Relaxed crystal structures

Ca2CrSbO6 (P21/m), relaxed in r2SCAN+U:
{"group": "P2_1/m", "cell": {"a": 5.385, "b": 7.739, "c": 5.527, "beta": 90.03}, "sites": [["Ca", "2e", 0.0152, 0.25, 0.4358], ["Ca", "2e", 0.495, 0.25, 0.9597], ["Cr", "2a", 0, 0, 0], ["Sb", "2d", 0.5, 0, 0.5], ["O", "2e", 0.5944, 0.25, 0.5274], ["O", "2e", 0.9174, 0.25, 0.0253], ["O", "4f", 0.2062, 0.0464, 0.6993], ["O", "4f", 0.3028, 0.047, 0.2084]]}

CaCr2O4 (Cmcm), relaxed in r2SCAN+U:
{"group": "Cmcm", "cell": {"a": 2.982, "b": 9.708, "c": 9.958}, "sites": [["Ca", "4c", 0, 0.3877, 0.25], ["Cr", "8f", 0, 0.1341, 0.0687], ["O", "4c", 0, 0.0605, 0.25], ["O", "8f", 0, 0.2345, 0.6063], ["O", "4b", 0, 0.5, 0]]}

CaCr2O4 (P21/m), relaxed in r2SCAN+U:
{"group": "P2_1/m", "cell": {"a": 5.075, "b": 5.853, "c": 5.725, "beta": 105.63}, "sites": [["Ca", "2e", 0.1958, 0.25, 0.5035], ["Cr", "2e", -0.0154, 0.25, 0.9832], ["Cr", "2b", 0.5, 0, 0], ["O", "2e", 0.3732, 0.25, 0.1756], ["O", "2e", 0.5961, 0.25, 0.802], ["O", "4f", 0.8967, 0.0035, 0.2012]]}

Ca3Cr2O6 (C2/m), relaxed in r2SCAN+U:
{"group": "C2/m", "cell": {"a": 5.295, "b": 9.556, "c": 5.641, "beta": 108.43}, "sites": [["Ca", "2b", 0, 0.5, 0], ["Ca", "4h", 0, 0.3367, 0.5], ["Cr", "4g", 0, 0.1636, 0], ["O", "4i", 0.2127, 0, 0.2162], ["O", "8j", 0.2404, 0.3109, 0.2074]]}
